Relaxed surfaces of YThCrCoSi4 (Pmmn)

Miller indices refer to the conventional cell with roughly a = 4.1 Å, b = 4.0 Å, c = 16.9 Å. A slab's termination, or an adsorbate's site, needn't be the most stable one. Unless it was free, the lattice is the bulk crystal's, which may come from another functional.

A (111) slab (16 Co, 16 Cr, 64 Si, 16 Th and 16 Y atoms, net moment 0.2 μB), relaxed in r2SCAN with the first 56 atoms held:
128
Lattice="5.7471 0 0 -0.0229 34.3485 0 0 0 26.9538" pbc="T T F"
Si -0.006 13.202 11.427
Si 2.856 30.377 11.427
Si 1.437 4.964 11.486
Si 4.299 22.139 11.486
Y 2.868 14.334 11.619
Y -0.017 31.508 11.619
Th 4.31 6.052 11.67
Th 1.425 23.226 11.67
Si -0.006 15.522 11.82
Si 2.856 32.696 11.82
Co 1.437 7.191 11.864
Co 4.299 24.365 11.864
Si 0.006 1.172 12.3
Co 4.31 9.503 12.256
Si 2.868 18.346 12.3
Co 1.425 26.677 12.256
Th 1.437 10.642 12.449
Th 4.299 27.816 12.449
Y 2.879 2.359 12.501
Y -0.006 19.534 12.501
Si 4.31 11.729 12.634
Si 1.425 28.903 12.634
Si 0.006 3.491 12.693
Si 2.868 20.665 12.693
Si 0.006 8.114 13.478
Si 2.879 8.098 13.475
Cr 1.437 16.696 13.477
Cr 4.31 16.691 13.476
Si -0.006 25.273 13.475
Si 2.868 25.289 13.478
Cr 1.425 33.865 13.476
Cr 4.299 33.87 13.477
Si 4.322 4.484 14.319
Si 2.879 12.722 14.26
Si 1.437 21.658 14.319
Si -0.006 29.896 14.26
Th 1.448 5.571 14.503
Y 0.006 13.853 14.452
Th 4.31 22.745 14.503
Y 2.868 31.028 14.452
Co 4.322 6.71 14.697
Si 2.879 15.041 14.653
Co 1.437 23.884 14.697
Si -0.006 32.215 14.653
Si 2.891 0.691 15.133
Co 1.448 9.022 15.089
Si 0.006 17.865 15.133
Co 4.31 26.196 15.089
Y 0.017 1.878 15.334
Th 4.322 10.161 15.282
Y 2.879 19.053 15.334
Th 1.437 27.335 15.282
Si 2.891 3.01 15.526
Si 1.448 11.248 15.467
Si 0.006 20.185 15.526
Si 4.31 28.423 15.467
Cr 4.275 0.425 8.043
Cr 1.397 0.409 8.06
Si 4.389 5.558 8.594
Si 2.983 13.665 8.648
Si 1.512 22.629 8.625
Si 0.078 30.692 8.581
Th 1.409 6.69 8.922
Th 4.275 23.79 8.938
Y 2.819 31.879 8.912
Y 5.715 14.844 8.98
Si 5.683 32.955 8.971
Co 4.276 7.744 9.148
Si 2.832 15.926 9.07
Co 1.382 24.827 9.148
Si 2.851 1.821 9.507
Si 1.335 12.207 9.544
Si 5.725 18.854 9.532
Co 1.415 9.921 9.56
Co 4.275 27.051 9.568
Si 4.195 29.316 9.575
Y 5.684 2.964 9.743
Si 2.811 4.126 9.672
Th 4.249 11.105 9.661
Si 5.67 21.174 9.686
Th 1.37 28.234 9.679
Y 2.805 20.02 9.767
Cr 1.421 0.014 10.581
Cr 4.317 0.012 10.576
Cr 1.425 17.188 10.615
Cr 4.296 17.196 10.611
Si 2.865 8.603 10.718
Si 5.72 8.595 10.706
Si 2.823 25.74 10.699
Si -0.007 25.753 10.714
Si 0.017 7.617 16.314
Si 2.909 7.626 16.313
Si 0.015 24.831 16.308
Si 2.883 24.818 16.311
Cr 1.43 33.39 16.302
Cr 4.314 33.378 16.304
Cr 1.469 16.213 16.353
Cr 4.305 16.221 16.357
Si 0.048 12.187 17.201
Y 2.934 13.3 17.176
Si 4.359 21.11 17.243
Si 2.921 29.482 17.209
Y 0.051 30.589 17.17
Si 1.509 3.866 17.297
Th 1.462 22.289 17.329
Th 4.354 5.052 17.354
Co 1.474 6.101 17.441
Si 0.028 14.465 17.416
Co 4.336 23.328 17.442
Si 2.877 31.78 17.407
Si 0.046 0.242 17.86
Y 2.901 1.31 17.97
Co 4.355 8.544 18.001
Si 2.916 17.579 17.969
Y 0.027 18.646 18.039
Co 1.469 25.783 17.987
Th 1.48 9.751 18.069
Th 4.338 26.997 18.075
Si 5.653 2.477 18.343
Si 4.258 10.812 18.311
Si 1.364 28.071 18.278
Si 2.798 19.817 18.418
Si 0.198 7.227 18.873
Si 2.771 7.209 18.862
Cr 1.477 15.803 18.914
Cr 4.338 15.785 18.927
Si 5.63 24.448 18.857
Si 3.057 24.459 18.866

A (101) slab (12 Co, 12 Cr, 48 Si, 12 Th and 12 Y atoms), relaxed in r2SCAN:
96
Lattice="4.0557 0 0 0 34.8298 0 0 0 26.7506" pbc="T T F"
Y 1.014 1.822 8.136
Th 1.014 10.035 8.079
Y 1.014 19.237 8.136
Th 1.014 27.45 8.079
Si 3.042 7.863 8.321
Si 3.042 25.278 8.321
Cr 3.042 16.709 8.587
Cr 3.042 34.124 8.587
Co 1.014 6.931 8.793
Si 1.014 15.3 8.756
Co 1.014 24.345 8.793
Si 1.014 32.715 8.756
Si 1.014 4.679 8.875
Si 1.014 22.094 8.875
Si 1.014 12.996 9.061
Si 1.014 30.411 9.061
Si 3.042 3.481 9.473
Si 3.042 20.896 9.473
Si 3.042 11.844 9.626
Si 3.042 29.259 9.626
Co 3.042 9.633 10.023
Co 3.042 27.048 10.023
Si 3.042 1.216 10.154
Si 3.042 18.631 10.154
Cr 1.014 17.184 10.44
Cr 1.014 34.599 10.44
Si 1.014 8.456 10.519
Si 1.014 25.871 10.519
Th 3.042 6.184 10.883
Th 3.042 23.599 10.883
Y 3.042 14.595 11.029
Y 3.042 32.01 11.029
Y 1.014 2.827 11.784
Y 1.014 20.242 11.784
Th 1.014 11.225 11.871
Th 1.014 28.64 11.871
Si 3.042 8.954 12.318
Si 3.042 26.369 12.318
Cr 3.042 0.224 12.42
Cr 3.042 17.639 12.42
Co 1.014 7.829 12.701
Si 1.014 16.241 12.739
Co 1.014 25.244 12.701
Si 1.014 33.656 12.739
Si 1.014 5.608 13.094
Si 1.014 23.023 13.094
Si 1.014 13.949 13.239
Si 1.014 31.364 13.239
Si 3.042 4.418 13.512
Si 3.042 21.833 13.512
Si 3.042 12.759 13.657
Si 3.042 30.174 13.657
Si 3.042 2.126 14.012
Co 3.042 10.538 14.05
Si 3.042 19.541 14.012
Co 3.042 27.953 14.05
Cr 1.014 0.728 14.331
Cr 1.014 18.143 14.331
Si 1.014 9.413 14.432
Si 1.014 26.828 14.432
Th 3.042 7.142 14.879
Th 3.042 24.556 14.879
Y 3.042 15.54 14.967
Y 3.042 32.955 14.967
Y 1.014 3.772 15.721
Y 1.014 21.186 15.721
Th 1.014 12.183 15.868
Th 1.014 29.598 15.868
Si 3.042 9.911 16.232
Si 3.042 27.326 16.232
Cr 3.042 1.183 16.311
Cr 3.042 18.598 16.311
Si 1.014 17.151 16.596
Si 1.014 34.566 16.596
Co 1.014 8.734 16.728
Co 1.014 26.149 16.728
Si 1.014 6.523 17.125
Si 1.014 23.938 17.125
Si 1.014 14.886 17.278
Si 1.014 32.301 17.278
Si 3.042 5.371 17.69
Si 3.042 22.786 17.69
Si 3.042 13.688 17.876
Si 3.042 31.103 17.876
Si 3.042 3.067 17.994
Co 3.042 11.436 17.957
Si 3.042 20.482 17.994
Co 3.042 28.851 17.957
Cr 1.014 1.658 18.164
Cr 1.014 19.072 18.164
Si 1.014 10.504 18.429
Si 1.014 27.919 18.429
Y 3.042 16.545 18.614
Y 3.042 33.96 18.614
Th 3.042 8.332 18.672
Th 3.042 25.747 18.672

A (100) slab (12 Co, 12 Cr, 48 Si, 12 Th and 12 Y atoms), relaxed in r2SCAN:
96
Lattice="4.0557 0 0 0 33.8643 0 0 0 25.7997" pbc="T T F"
Si 1.014 3.774 7.646
Si 3.042 5.063 7.646
Si 1.014 20.706 7.646
Si 3.042 21.995 7.646
Si 1.014 8.43 7.727
Si 1.014 25.362 7.727
Si 1.014 1.469 7.791
Si 1.014 18.401 7.791
Co 3.042 7.339 7.894
Th 3.042 10.644 7.916
Co 3.042 24.271 7.894
Th 3.042 27.576 7.916
Cr 3.042 0.049 7.973
Cr 3.042 16.981 7.973
Y 1.014 14.332 8.052
Y 1.014 31.264 8.052
Th 1.014 6.134 9.766
Co 1.014 9.666 9.793
Si 1.014 11.899 9.835
Si 3.042 13.117 9.848
Th 1.014 23.066 9.766
Co 1.014 26.599 9.793
Si 1.014 28.831 9.835
Si 3.042 30.05 9.848
Cr 1.014 0 9.867
Y 3.042 2.66 9.854
Si 3.042 8.453 9.906
Si 3.042 15.468 9.923
Cr 1.014 16.932 9.867
Y 3.042 19.592 9.854
Si 3.042 25.385 9.906
Si 3.042 32.4 9.923
Si 1.014 3.802 11.849
Si 3.042 5.059 11.818
Si 1.014 8.48 11.842
Si 1.014 20.734 11.849
Si 3.042 21.991 11.818
Si 1.014 25.412 11.842
Cr 3.042 0.017 11.912
Si 1.014 1.457 11.883
Co 3.042 7.309 11.896
Th 3.042 10.796 11.908
Y 1.014 14.261 11.896
Cr 3.042 16.949 11.912
Si 1.014 18.389 11.883
Co 3.042 24.241 11.896
Th 3.042 27.728 11.908
Y 1.014 31.193 11.896
Y 3.042 2.672 13.904
Th 1.014 6.137 13.892
Co 1.014 9.624 13.903
Si 3.042 15.475 13.917
Cr 1.014 16.915 13.888
Y 3.042 19.604 13.904
Th 1.014 23.069 13.892
Co 1.014 26.556 13.903
Si 3.042 32.407 13.917
Cr 1.014 33.847 13.888
Si 3.042 8.452 13.958
Si 1.014 11.874 13.982
Si 3.042 13.13 13.951
Si 3.042 25.384 13.958
Si 1.014 28.806 13.982
Si 3.042 30.062 13.951
Cr 3.042 0 15.933
Si 1.014 1.464 15.876
Si 1.014 8.479 15.894
Y 1.014 14.272 15.946
Cr 3.042 16.932 15.933
Si 1.014 18.396 15.876
Si 1.014 25.411 15.894
Y 1.014 31.205 15.946
Si 1.014 3.815 15.951
Si 3.042 5.033 15.965
Co 3.042 7.266 16.007
Th 3.042 10.798 16.034
Si 1.014 20.747 15.951
Si 3.042 21.965 15.965
Co 3.042 24.198 16.007
Th 3.042 27.73 16.034
Y 3.042 2.6 17.748
Y 3.042 19.533 17.748
Cr 1.014 16.883 17.826
Cr 1.014 33.815 17.826
Th 1.014 6.288 17.883
Co 1.014 9.593 17.906
Th 1.014 23.22 17.883
Co 1.014 26.525 17.906
Si 3.042 15.463 18.009
Si 3.042 32.396 18.009
Si 3.042 8.502 18.073
Si 3.042 25.434 18.073
Si 1.014 11.869 18.154
Si 3.042 13.158 18.154
Si 1.014 28.802 18.154
Si 3.042 30.09 18.154

A (110) slab (16 Co, 16 Cr, 64 Si, 16 Th and 16 Y atoms), relaxed in r2SCAN with the first 80 atoms held:
128
Lattice="5.7471 0 0 0 33.8643 0 0 0 29.9876" pbc="T T F"
Si 0.006 1.433 12.12
Y 2.879 2.637 12.12
Si 0.006 3.785 12.12
Si 0.006 8.474 12.12
Si 2.879 8.458 12.12
Si 2.879 13.147 12.12
Y 0.006 14.295 12.12
Si 2.879 15.5 12.12
Si 0.006 18.365 12.12
Y 2.879 19.569 12.12
Si 0.006 20.717 12.12
Si 0.006 25.406 12.12
Si 2.879 25.39 12.12
Si 2.879 30.079 12.12
Y 0.006 31.228 12.12
Si 2.879 32.432 12.12
Cr 1.448 -0.003 13.557
Cr 4.322 0.003 13.557
Si 4.322 5.035 13.557
Th 1.448 6.138 13.557
Co 4.322 7.294 13.557
Co 1.448 9.638 13.557
Th 4.322 10.794 13.557
Si 1.448 11.897 13.557
Cr 1.448 16.93 13.557
Cr 4.322 16.935 13.557
Si 4.322 21.968 13.557
Th 1.448 23.07 13.557
Co 4.322 24.226 13.557
Co 1.448 26.571 13.557
Th 4.322 27.726 13.557
Si 1.448 28.829 13.557
Si 2.891 1.433 14.994
Y 0.017 2.637 14.994
Si 2.891 3.785 14.994
Si 0.017 8.458 14.994
Si 2.891 8.474 14.994
Si 0.017 13.147 14.994
Y 2.891 14.295 14.994
Si 0.017 15.5 14.994
Si 2.891 18.365 14.994
Y 0.017 19.569 14.994
Si 2.891 20.717 14.994
Si 0.017 25.39 14.994
Si 2.891 25.406 14.994
Si 0.017 30.079 14.994
Y 2.891 31.228 14.994
Si 0.017 32.432 14.994
Cr 1.46 0.003 16.431
Cr 4.333 -0.003 16.431
Si 1.46 5.035 16.431
Th 4.333 6.138 16.431
Co 1.46 7.294 16.431
Co 4.333 9.638 16.431
Th 1.46 10.794 16.431
Si 4.333 11.897 16.431
Cr 1.46 16.935 16.431
Cr 4.333 16.93 16.431
Si 1.46 21.968 16.431
Th 4.333 23.07 16.431
Co 1.46 24.226 16.431
Co 4.333 26.571 16.431
Th 1.46 27.726 16.431
Si 4.333 28.829 16.431
Si 0.029 1.433 17.867
Y 2.902 2.637 17.867
Si 0.029 3.785 17.867
Si 0.029 8.474 17.867
Si 2.902 8.458 17.867
Si 2.902 13.147 17.867
Y 0.029 14.295 17.867
Si 2.902 15.5 17.867
Si 0.029 18.365 17.867
Y 2.902 19.569 17.867
Si 0.029 20.717 17.867
Si 0.029 25.406 17.867
Si 2.902 25.39 17.867
Si 2.902 30.079 17.867
Y 0.029 31.228 17.867
Si 2.902 32.432 17.867
Cr 1.416 16.922 8.058
Cr 4.289 16.942 8.058
Si 0.09 13.037 9.202
Si 2.964 20.828 9.202
Si 5.72 15.317 9.282
Si 2.847 18.547 9.282
Y 2.861 14.249 9.383
Y 5.735 19.615 9.383
Si 3.008 8.408 9.536
Si 5.586 8.394 9.535
Si 0.134 25.457 9.536
Si 2.713 25.47 9.535
Co 1.428 7.242 10.625
Si 4.279 11.959 10.582
Cr 1.436 16.939 10.63
Cr 4.31 16.925 10.631
Si 1.406 21.905 10.582
Co 4.301 26.622 10.625
Si 1.521 4.944 10.714
Th 1.429 10.786 10.691
Th 4.303 23.079 10.69
Si 4.395 28.921 10.714
Th 4.305 6.036 10.75
Co 4.302 9.741 10.751
Co 1.428 24.123 10.751
Th 1.431 27.829 10.75
Th 1.506 6.172 19.235
Co 4.355 7.351 19.196
Co 1.488 9.666 19.194
Th 4.338 10.739 19.217
Th 1.464 23.125 19.217
Co 4.362 24.198 19.194
Co 1.481 26.514 19.196
Th 4.379 27.692 19.235
Si 1.369 11.927 19.315
Si 4.242 21.937 19.315
Cr 1.475 -0.003 19.362
Cr 4.349 0.002 19.362
Si 4.424 5.115 19.515
Si 1.551 28.749 19.516
Y 0.061 2.714 20.597
Y 2.935 31.151 20.597
Si 2.944 1.643 20.713
Si 2.797 3.937 20.733
Si 5.671 29.927 20.733
Si 0.071 32.221 20.712
Cr 1.498 0.014 21.91
Cr 4.372 33.85 21.91

A (102) slab (12 Co, 12 Cr, 48 Si, 12 Th and 12 Y atoms), relaxed in r2SCAN with the first 56 atoms held:
96
Lattice="4.0557 0 0 0 37.5776 0 0 0 30.4813" pbc="T T F"
Si 1.014 14.054 12.294
Si 1.014 32.843 12.294
Si 3.042 8.96 12.485
Cr 1.014 18.35 12.487
Si 3.042 27.749 12.485
Cr 1.014 37.139 12.487
Si 3.042 12.927 12.836
Si 3.042 31.716 12.836
Co 1.014 7.897 12.997
Co 1.014 26.685 12.997
Y 1.014 2.817 13.18
Y 1.014 21.606 13.18
Y 3.042 15.971 13.631
Y 3.042 34.76 13.631
Co 3.042 10.892 13.815
Co 3.042 29.681 13.815
Si 1.014 5.862 13.975
Si 1.014 24.65 13.975
Cr 3.042 0.439 14.324
Si 1.014 9.828 14.327
Cr 3.042 19.228 14.324
Si 1.014 28.617 14.327
Si 3.042 4.735 14.518
Si 3.042 23.523 14.518
Si 1.014 17.939 14.944
Si 1.014 36.728 14.944
Th 1.014 12.816 15.149
Th 1.014 31.605 15.149
Th 3.042 7.738 15.332
Th 3.042 26.527 15.332
Si 3.042 2.615 15.537
Si 3.042 21.403 15.537
Si 1.014 15.819 15.964
Si 1.014 34.608 15.964
Cr 1.014 1.326 16.157
Si 3.042 10.725 16.155
Cr 1.014 20.115 16.157
Si 3.042 29.514 16.155
Si 3.042 14.692 16.506
Si 3.042 33.481 16.506
Co 1.014 9.662 16.666
Co 1.014 28.45 16.666
Y 1.014 4.582 16.85
Y 1.014 23.371 16.85
Y 3.042 17.736 17.301
Y 3.042 36.525 17.301
Co 3.042 12.657 17.485
Co 3.042 31.446 17.485
Si 1.014 7.626 17.645
Si 1.014 26.415 17.645
Cr 3.042 2.204 17.994
Si 1.014 11.593 17.996
Cr 3.042 20.993 17.994
Si 1.014 30.382 17.996
Si 3.042 6.499 18.187
Si 3.042 25.288 18.187
Th 1.014 9.18 8.071
Si 1.014 12.368 8.553
Si 3.042 7.088 8.764
Si 3.042 11.227 9.176
Co 1.014 6.24 9.391
Y 1.014 1.105 9.81
Si 1.014 4.06 9.986
Co 3.042 9.148 10.077
Y 3.042 14.124 10.06
Si 1.014 8.071 10.749
Si 3.042 2.998 10.78
Cr 3.042 36.273 10.782
Cr 3.042 17.552 10.887
Si 1.014 16.124 11.184
Si 1.014 34.928 11.262
Th 1.014 11.05 11.495
Th 3.042 5.94 11.629
Th 1.014 29.764 11.678
Si 3.042 0.916 11.903
Si 3.042 19.843 11.92
Si 1.014 0.85 18.578
Si 1.014 19.5 18.561
Th 3.042 9.578 18.803
Th 1.014 33.403 18.852
Th 3.042 28.292 18.987
Si 3.042 4.415 19.22
Si 3.042 23.218 19.298
Cr 1.014 21.791 19.594
Cr 1.014 3.07 19.7
Si 3.042 31.272 19.732
Si 1.014 36.344 19.701
Y 1.014 25.218 20.421
Co 1.014 30.194 20.405
Si 3.042 35.283 20.495
Y 3.042 0.66 20.671
Co 3.042 33.103 21.091
Si 1.014 28.115 21.305
Si 1.014 32.254 21.716
Si 3.042 26.974 21.929
Th 3.042 30.162 22.41

A (012) slab (12 Co, 12 Cr, 48 Si, 12 Th and 12 Y atoms), relaxed in r2SCAN:
96
Lattice="4.0719 0 0 0 37.5496 0 0 0 26.4103" pbc="T T F"
Th 1.018 13.471 8.044
Th 1.018 32.246 8.044
Y 3.054 4.629 8.249
Y 3.054 23.404 8.249
Si 3.054 15.676 8.744
Si 3.054 34.451 8.744
Cr 3.054 1.244 8.839
Si 1.018 10.583 8.779
Cr 3.054 20.019 8.839
Si 1.018 29.358 8.779
Si 1.018 6.701 8.871
Si 1.018 25.475 8.871
Si 1.018 2.672 9.15
Co 3.054 11.837 9.05
Si 1.018 21.447 9.15
Co 3.054 30.611 9.05
Si 3.054 17.734 9.845
Si 3.054 36.509 9.845
Co 1.018 8.702 10.009
Co 1.018 27.477 10.009
Si 3.054 13.784 10.173
Si 3.054 32.559 10.173
Si 1.018 4.738 10.29
Si 3.054 9.81 10.271
Si 1.018 23.513 10.29
Si 3.054 28.585 10.271
Cr 1.018 0.406 10.399
Cr 1.018 19.181 10.399
Th 3.054 6.9 11.203
Y 1.018 15.908 11.16
Th 3.054 25.675 11.203
Y 1.018 34.682 11.16
Th 1.018 11.88 11.529
Th 1.018 30.655 11.529
Y 3.054 2.832 11.617
Y 3.054 21.607 11.617
Si 1.018 8.926 12.349
Cr 3.054 18.316 12.281
Si 1.018 27.701 12.349
Cr 3.054 37.091 12.281
Si 3.054 14.034 12.53
Si 3.054 32.809 12.53
Si 1.018 5.028 12.635
Si 1.018 23.803 12.635
Co 3.054 10.007 12.689
Co 3.054 28.782 12.689
Si 1.018 0.863 12.866
Si 1.018 19.638 12.866
Si 3.054 16.16 13.544
Si 3.054 34.935 13.544
Co 1.018 7.015 13.722
Co 1.018 25.79 13.722
Si 3.054 11.995 13.776
Si 3.054 30.769 13.776
Si 1.018 2.988 13.88
Si 1.018 21.763 13.88
Si 3.054 8.096 14.062
Cr 1.018 17.481 14.13
Si 3.054 26.871 14.062
Cr 1.018 36.256 14.13
Y 1.018 14.19 14.794
Y 1.018 32.965 14.794
Th 3.054 5.142 14.881
Th 3.054 23.917 14.881
Th 1.018 10.123 15.207
Th 1.018 28.897 15.207
Y 3.054 1.115 15.25
Y 3.054 19.89 15.25
Cr 3.054 16.617 16.011
Cr 3.054 35.392 16.011
Si 1.018 7.212 16.139
Si 3.054 12.284 16.12
Si 1.018 25.987 16.139
Si 3.054 31.059 16.12
Si 1.018 3.238 16.237
Si 1.018 22.013 16.237
Co 3.054 8.321 16.402
Co 3.054 27.095 16.402
Si 1.018 18.063 16.566
Si 1.018 36.838 16.566
Si 3.054 14.35 17.261
Si 3.054 33.125 17.261
Co 1.018 5.186 17.36
Co 1.018 23.961 17.36
Si 3.054 10.322 17.539
Si 3.054 29.097 17.539
Si 3.054 6.44 17.631
Cr 1.018 15.779 17.572
Si 3.054 25.215 17.631
Cr 1.018 34.554 17.572
Si 1.018 1.347 17.667
Si 1.018 20.122 17.667
Y 1.018 12.393 18.162
Y 1.018 31.168 18.162
Th 3.054 3.552 18.366
Th 3.054 22.327 18.366

A (013) slab (16 Co, 16 Cr, 64 Si, 16 Th and 16 Y atoms), relaxed in r2SCAN with the first 68 atoms held:
128
Lattice="4.0719 0 0 0 41.7007 0 0 0 31.1513" pbc="T T F"
Co 3.054 7.236 12.143
Co 3.054 28.086 12.143
Co 1.018 4.148 12.421
Co 1.018 24.998 12.421
Si 3.054 11.268 12.544
Si 3.054 32.119 12.544
Y 3.054 18.85 12.997
Y 3.054 39.7 12.997
Si 3.054 5.094 13.101
Cr 3.054 15.523 13.104
Si 3.054 25.944 13.101
Cr 3.054 36.374 13.104
Th 3.054 2.026 13.394
Th 3.054 22.877 13.394
Si 3.054 9.069 13.461
Si 3.054 29.92 13.461
Si 3.054 13.179 13.916
Si 1.018 16.689 13.941
Si 3.054 34.029 13.916
Si 1.018 37.539 13.941
Si 1.018 20.798 14.397
Si 1.018 41.648 14.397
Th 1.018 6.991 14.464
Th 1.018 27.841 14.464
Si 1.018 3.923 14.757
Cr 1.018 14.344 14.754
Si 1.018 24.774 14.757
Cr 1.018 35.194 14.754
Y 1.018 11.017 14.86
Y 1.018 31.868 14.86
Si 1.018 18.599 15.314
Si 1.018 39.449 15.314
Co 3.054 4.869 15.436
Co 3.054 25.719 15.436
Co 1.018 1.781 15.715
Co 1.018 22.632 15.715
Si 3.054 8.902 15.837
Si 3.054 29.752 15.837
Y 3.054 16.483 16.291
Y 3.054 37.334 16.291
Si 3.054 2.727 16.394
Cr 3.054 13.156 16.398
Si 3.054 23.577 16.394
Cr 3.054 34.007 16.398
Th 3.054 20.51 16.687
Th 3.054 41.36 16.687
Si 3.054 6.703 16.754
Si 3.054 27.553 16.754
Si 3.054 10.812 17.21
Si 1.018 14.322 17.235
Si 3.054 31.662 17.21
Si 1.018 35.172 17.235
Si 1.018 18.431 17.691
Si 1.018 39.282 17.691
Th 1.018 4.624 17.758
Th 1.018 25.474 17.758
Cr 1.018 11.977 18.047
Cr 1.018 32.828 18.047
Si 1.018 1.557 18.051
Si 1.018 22.407 18.051
Y 1.018 8.651 18.154
Y 1.018 29.501 18.154
Si 1.018 16.232 18.608
Si 1.018 37.083 18.608
Co 3.054 2.502 18.73
Co 3.054 23.353 18.73
Co 1.018 20.265 19.008
Co 1.018 41.115 19.008
Si 1.018 4.563 7.929
Si 1.018 25.414 7.929
Si 1.018 2.343 8.678
Si 1.018 23.193 8.678
Co 1.018 6.438 9.164
Co 1.018 27.288 9.164
Y 3.054 0.402 9.8
Si 3.054 7.461 9.753
Y 3.054 21.252 9.8
Si 3.054 28.311 9.753
Cr 3.054 17.735 9.994
Cr 3.054 38.585 9.994
Th 3.054 4.358 10.112
Th 3.054 25.208 10.112
Si 1.018 19.083 10.544
Si 1.018 39.934 10.544
Si 3.054 15.297 10.624
Si 3.054 36.147 10.624
Si 1.018 2.31 11.083
Si 1.018 23.161 11.083
Th 1.018 9.214 11.2
Th 1.018 30.064 11.2
Cr 1.018 16.623 11.403
Cr 1.018 37.474 11.403
Si 1.018 6.246 11.476
Si 1.018 27.097 11.476
Y 1.018 13.447 11.707
Y 1.018 34.298 11.707
Si 1.018 0.083 11.997
Si 1.018 20.933 11.997
Si 3.054 6.567 19.154
Si 3.054 27.418 19.154
Y 3.054 14.053 19.445
Y 3.054 34.904 19.445
Si 3.054 0.404 19.675
Cr 3.054 10.877 19.748
Si 3.054 21.254 19.675
Cr 3.054 31.728 19.748
Th 3.054 18.286 19.952
Th 3.054 39.137 19.952
Si 3.054 4.34 20.069
Si 3.054 25.19 20.069
Si 1.018 12.204 20.527
Si 1.018 33.054 20.527
Si 3.054 8.417 20.607
Si 3.054 29.268 20.607
Th 1.018 2.293 21.039
Th 1.018 23.143 21.039
Cr 1.018 9.766 21.158
Cr 1.018 30.616 21.158
Y 1.018 6.248 21.352
Si 1.018 20.04 21.398
Y 1.018 27.099 21.352
Si 1.018 40.89 21.398
Co 3.054 0.213 21.988
Co 3.054 21.063 21.988
Si 3.054 4.308 22.473
Si 3.054 25.158 22.473
Si 3.054 2.087 23.222
Si 3.054 22.937 23.222
